Relaxed structures: P4/mmm Ca3BN3(110) on Fddd InOF(100)

2 cells of Ca3BN3(110) on 2 of InOF(100), with [001] along [010]; the film is strained by +3.6% and +1.9% in the plane and −1.3% along its normal. The learned potential PET-MAD placed the film on the substrate, for up to three pairs of terminations. DFT then relaxed up to 6 Å on each side of the interface, with the rest of the substrate held and the rest of the film rigid, and the same atoms of each slab alone.

The interface (18 B, 54 Ca, 44 F, 44 In, 54 N and 44 O atoms), relaxed in r2SCAN+rVV10:
258
Lattice="5.324 6.4843 0 -7.8974 6.4843 0 0 0 56" pbc="T T F"
F -6.731 7.365 7.333
F -0.12 7.365 7.333
In 1.622 1.986 8.876
In 0.335 8.47 8.876
O -4.1 8.724 8.86
O 2.511 8.724 8.86
O -4.904 4.08 8.97
O 1.707 4.08 8.97
In -2.83 4.215 9.332
In -4.117 10.7 9.332
F -0.969 5.085 9.459
F -2.255 11.57 9.459
F -0.238 1.673 9.888
F -1.525 8.157 9.888
In -5.718 5.169 10.57
In 0.893 5.169 10.57
O -5.659 7.332 10.623
O 0.952 7.332 10.623
In -3.489 7.76 10.609
In 3.122 7.76 10.609
O -3.494 5.634 10.719
O 3.117 5.634 10.719
F -2.195 3.374 11.378
F -3.482 9.858 11.378
F 1.043 3.311 11.629
F -0.244 9.795 11.629
O -1.085 0.945 12.414
In 1.074 1.32 12.369
O -0.235 5.61 12.38
O -2.372 7.429 12.414
In -0.213 7.805 12.369
O -1.522 12.094 12.38
In -2.377 5.269 12.515
In 4.233 5.269 12.515
F -4.902 8.207 13.23
F 1.709 8.207 13.23
F -4.273 4.923 13.356
F 2.338 4.923 13.356
In -1.709 1.944 14.173
O 0.436 2.356 14.173
O -1.723 4.129 14.173
In 0.422 4.54 14.173
In -2.996 8.429 14.173
O -0.85 8.84 14.173
O -3.01 10.613 14.173
In -0.865 11.024 14.173
F -6.245 6.484 15.053
F -2.939 6.484 15.053
F 0.366 6.484 15.053
F 3.671 6.484 15.053
In 1.597 1.945 15.934
O -2.869 2.356 15.934
O -5.028 4.129 15.934
O 1.582 4.129 15.934
In -2.883 4.54 15.934
In 3.727 4.54 15.934
In 0.31 8.429 15.934
O -4.156 8.84 15.934
F -0.322 1.621 16.815
F -0.965 4.863 16.815
F -1.608 8.105 16.815
F -2.252 11.348 16.815
In -5.657 5.187 17.695
In 0.953 5.187 17.695
O -3.512 5.598 17.695
O 3.098 5.598 17.695
O -5.672 7.371 17.695
O 0.939 7.371 17.695
In -3.527 7.782 17.695
In 3.084 7.782 17.695
F -2.296 3.242 18.576
F 1.009 3.242 18.576
F -3.583 9.726 18.576
F -0.277 9.726 18.576
O -1.08 0.886 19.457
In 1.065 1.298 19.457
In -2.352 5.187 19.457
In 4.259 5.187 19.457
O -6.818 5.598 19.457
O -0.207 5.598 19.457
O -2.366 7.371 19.457
In -0.221 7.782 19.457
F -4.27 4.863 20.337
F 2.34 4.863 20.337
F -4.914 8.105 20.337
F 1.697 8.105 20.337
In -1.709 1.944 21.218
O 0.436 2.356 21.218
O -1.723 4.129 21.218
In 0.422 4.54 21.218
In -2.996 8.429 21.218
O -0.85 8.84 21.218
O -3.01 10.613 21.218
In -0.865 11.024 21.218
F 0.224 6.444 22.112
F -6.273 6.47 22.084
F 3.681 6.479 22.051
F -2.864 6.545 22.204
In 0.392 8.421 22.875
O -2.834 2.383 22.981
O 1.584 4.108 22.991
In -2.892 4.548 22.966
In 3.711 4.553 22.953
In -6.305 8.402 22.969
O -4.154 8.836 22.965
O 0.269 10.596 23.026
F -0.324 1.705 23.806
F -0.973 4.545 23.907
F -2.299 11.242 23.932
F -1.527 8.237 23.996
O 0.973 7.389 24.623
In -3.562 7.697 24.648
O -3.46 5.525 24.74
O 3.026 5.682 24.657
O -5.668 7.323 24.73
In 0.922 5.132 24.754
In 3.108 7.914 24.798
In -5.626 5.097 24.885
F -3.872 9.682 25.684
F 1.197 3.338 25.926
F -2.828 3.122 25.997
In -0.569 7.715 26.007
F -0.171 9.727 25.998
In 4.273 5.387 26.258
O -0.98 1.073 26.441
O -0.286 5.667 26.356
O -2.585 7.438 26.485
O -1.591 11.998 26.464
In -2.282 5.161 26.613
In -6.74 7.701 26.554
F -4.434 5.244 27.23
F 0.79 7.708 27.688
Ca -3.947 9.007 27.867
Ca -3.905 3.218 28.177
N 3.94 4.854 28.242
N -5.979 7.816 28.536
N -2.03 4.614 28.732
B 2.689 4.983 28.733
Ca -1.775 12.056 28.831
Ca 0.117 3.111 28.894
Ca -3.797 6.294 29.116
Ca -0.368 6.362 29.053
N -2.21 8.081 29.225
B -1.384 9.132 29.248
N 1.491 5.002 29.266
N -0.549 10.163 29.327
N -0.08 2.797 31.314
Ca -2.068 4.346 31.363
N -4.03 6.116 31.413
Ca 3.796 7.504 31.44
Ca -6.034 7.667 31.399
N -2.353 12.162 31.375
Ca 1.489 4.592 31.507
N -0.147 6.738 31.547
B 0.746 7.752 31.501
Ca -2.538 7.953 31.537
N 1.649 8.763 31.507
Ca -0.085 10.734 31.505
B -3.201 11.095 31.48
N -4.035 10.066 31.684
Ca -0.049 2.824 33.917
N -2.022 4.446 33.916
N 1.738 5.037 33.915
Ca -3.997 6.066 33.917
B 2.615 6.067 33.916
Ca -0.555 6.232 33.916
N 3.49 7.099 33.916
N -5.97 7.688 33.916
N -2.21 8.279 33.915
Ca 1.835 9.142 33.916
B -1.334 9.309 33.916
Ca -4.504 9.475 33.916
N -0.459 10.342 33.916
Ca -2.113 12.384 33.916
N -0.047 2.825 36.39
Ca -2.023 4.445 36.392
Ca 1.419 4.611 36.391
N -3.996 6.067 36.39
N -0.236 6.658 36.389
Ca 3.81 7.521 36.39
Ca -5.972 7.687 36.392
B 0.64 7.688 36.391
Ca -2.529 7.854 36.391
N 1.515 8.72 36.391
N -4.185 9.9 36.389
Ca -0.139 10.764 36.39
B -3.308 10.93 36.391
N -2.434 11.963 36.391
Ca -0.049 2.824 38.866
N -2.022 4.446 38.864
N 1.738 5.037 38.864
Ca -3.997 6.066 38.866
B 2.615 6.067 38.865
Ca -0.555 6.232 38.865
N 3.49 7.099 38.865
N -5.97 7.688 38.864
N -2.21 8.279 38.864
Ca 1.835 9.142 38.865
B -1.334 9.309 38.865
Ca -4.504 9.475 38.865
N -0.459 10.342 38.865
Ca -2.113 12.384 38.865
N -0.047 2.825 41.339
Ca -2.023 4.445 41.34
Ca 1.419 4.611 41.339
N -3.996 6.067 41.339
N -0.236 6.658 41.338
Ca 3.81 7.521 41.339
Ca -5.972 7.687 41.34
B 0.64 7.688 41.339
Ca -2.529 7.854 41.339
N 1.515 8.72 41.339
N -4.185 9.9 41.338
Ca -0.139 10.764 41.339
B -3.308 10.93 41.339
N -2.434 11.963 41.339
Ca -0.049 2.824 43.815
N -2.022 4.446 43.813
N 1.738 5.037 43.812
Ca -3.997 6.066 43.815
B 2.615 6.067 43.814
Ca -0.555 6.232 43.814
N 3.49 7.099 43.814
N -5.97 7.688 43.813
N -2.21 8.279 43.812
Ca 1.835 9.142 43.813
B -1.334 9.309 43.814
Ca -4.504 9.475 43.814
N -0.459 10.342 43.814
Ca -2.113 12.384 43.813
Ca -2.025 4.445 46.243
Ca -5.974 7.687 46.243
N -0.048 2.823 46.281
Ca 1.433 4.635 46.29
N -3.997 6.065 46.281
N -0.224 6.649 46.279
Ca 3.793 7.498 46.288
B 0.64 7.688 46.288
Ca -2.516 7.877 46.29
N 1.503 8.728 46.277
N -4.172 9.891 46.279
Ca -0.156 10.74 46.288
B -3.309 10.93 46.288
N -2.446 11.97 46.277
Ca -0.054 2.825 48.632
Ca -4.002 6.067 48.632
N -2.024 4.439 48.659
N 1.74 5.016 48.7
B 2.609 6.058 48.75
N 3.476 7.103 48.695
N -5.972 7.681 48.659
N -2.209 8.258 48.7
B -1.34 9.3 48.75
N -0.472 10.345 48.695
Ca -0.603 6.18 48.755
Ca 1.873 9.193 48.754
Ca -4.552 9.422 48.755
Ca -2.076 12.435 48.754

The strained slab of P4/mmm Ca3BN3(110) alone (18 B, 54 Ca and 54 N atoms), relaxed in r2SCAN+rVV10:
126
Lattice="5.324 6.4843 0 -7.8974 6.4843 0 0 0 33.6" pbc="T T F"
B 2.614 6.008 6.933
Ca -0.56 6.172 6.917
B -1.338 9.249 6.932
Ca 1.909 9.175 6.926
Ca -4.509 9.414 6.917
Ca -2.039 12.417 6.926
Ca 0.024 2.855 7.025
N -1.987 4.431 7.005
N 1.748 4.958 6.966
Ca -3.923 6.099 7.025
N 3.476 7.054 6.997
N -5.936 7.673 7.006
N -2.203 8.198 6.966
N -0.475 10.294 6.997
N 0.001 2.828 9.371
Ca -1.985 4.435 9.421
Ca 1.478 4.631 9.386
N -3.948 6.07 9.371
N -0.167 6.658 9.377
Ca 3.846 7.506 9.377
Ca -5.933 7.676 9.421
B 0.696 7.7 9.375
Ca -2.471 7.873 9.386
N 1.56 8.742 9.388
N -4.115 9.9 9.377
Ca -0.103 10.748 9.377
B -3.252 10.942 9.375
N -2.389 11.985 9.388
Ca 0 2.826 11.853
N -1.973 4.448 11.852
N 1.787 5.039 11.851
Ca -3.949 6.069 11.853
B 2.663 6.069 11.852
Ca -0.507 6.235 11.853
N 3.538 7.102 11.852
N -5.922 7.69 11.852
N -2.162 8.281 11.851
Ca 1.884 9.145 11.852
B -1.286 9.312 11.852
Ca -4.455 9.477 11.853
N -0.411 10.344 11.852
Ca -2.065 12.387 11.852
N 0.001 2.827 14.326
Ca -1.975 4.447 14.328
Ca 1.468 4.614 14.327
N -3.948 6.069 14.326
N -0.187 6.66 14.325
Ca 3.858 7.524 14.326
Ca -5.923 7.69 14.328
B 0.689 7.691 14.327
Ca -2.481 7.856 14.327
N 1.564 8.723 14.327
N -4.136 9.902 14.325
Ca -0.091 10.766 14.326
B -3.26 10.933 14.327
N -2.385 11.965 14.327
Ca 0 2.826 16.802
N -1.973 4.448 16.801
N 1.787 5.039 16.8
Ca -3.949 6.069 16.802
B 2.663 6.069 16.801
Ca -0.507 6.235 16.801
N 3.538 7.102 16.801
N -5.922 7.69 16.801
N -2.162 8.281 16.8
Ca 1.884 9.145 16.801
B -1.286 9.312 16.801
Ca -4.455 9.477 16.801
N -0.411 10.344 16.801
Ca -2.065 12.387 16.801
N 0.001 2.827 19.275
Ca -1.975 4.447 19.276
Ca 1.468 4.614 19.276
N -3.948 6.069 19.275
N -0.187 6.66 19.274
Ca 3.858 7.524 19.275
Ca -5.923 7.69 19.276
B 0.689 7.691 19.276
Ca -2.481 7.856 19.276
N 1.564 8.723 19.276
N -4.136 9.902 19.274
Ca -0.091 10.766 19.275
B -3.26 10.933 19.276
N -2.385 11.965 19.276
N -1.973 4.448 21.75
N 1.787 5.039 21.748
B 2.663 6.069 21.75
N 3.538 7.102 21.75
N -5.922 7.69 21.75
N -2.162 8.281 21.748
Ca 1.884 9.145 21.75
B -1.286 9.312 21.75
N -0.411 10.344 21.75
Ca -2.065 12.387 21.75
Ca 0 2.826 21.751
Ca -3.949 6.069 21.751
Ca -0.507 6.235 21.75
Ca -4.455 9.477 21.75
N 0 2.825 24.217
Ca -1.977 4.447 24.18
Ca 1.482 4.637 24.226
N -3.948 6.068 24.217
N -0.175 6.652 24.215
Ca 3.841 7.5 24.224
Ca -5.926 7.69 24.18
B 0.688 7.69 24.224
Ca -2.467 7.879 24.226
N 1.551 8.73 24.214
N -4.124 9.894 24.215
Ca -0.108 10.742 24.224
B -3.26 10.932 24.224
N -2.398 11.972 24.214
Ca -0.005 2.827 26.568
N -1.975 4.441 26.595
N 1.788 5.018 26.636
Ca -3.954 6.069 26.568
N 3.525 7.106 26.631
N -5.924 7.683 26.595
N -2.161 8.26 26.636
N -0.424 10.348 26.631
B 2.658 6.061 26.686
Ca -0.555 6.183 26.692
Ca 1.921 9.195 26.69
B -1.291 9.303 26.686
Ca -4.503 9.425 26.692
Ca -2.028 12.437 26.69
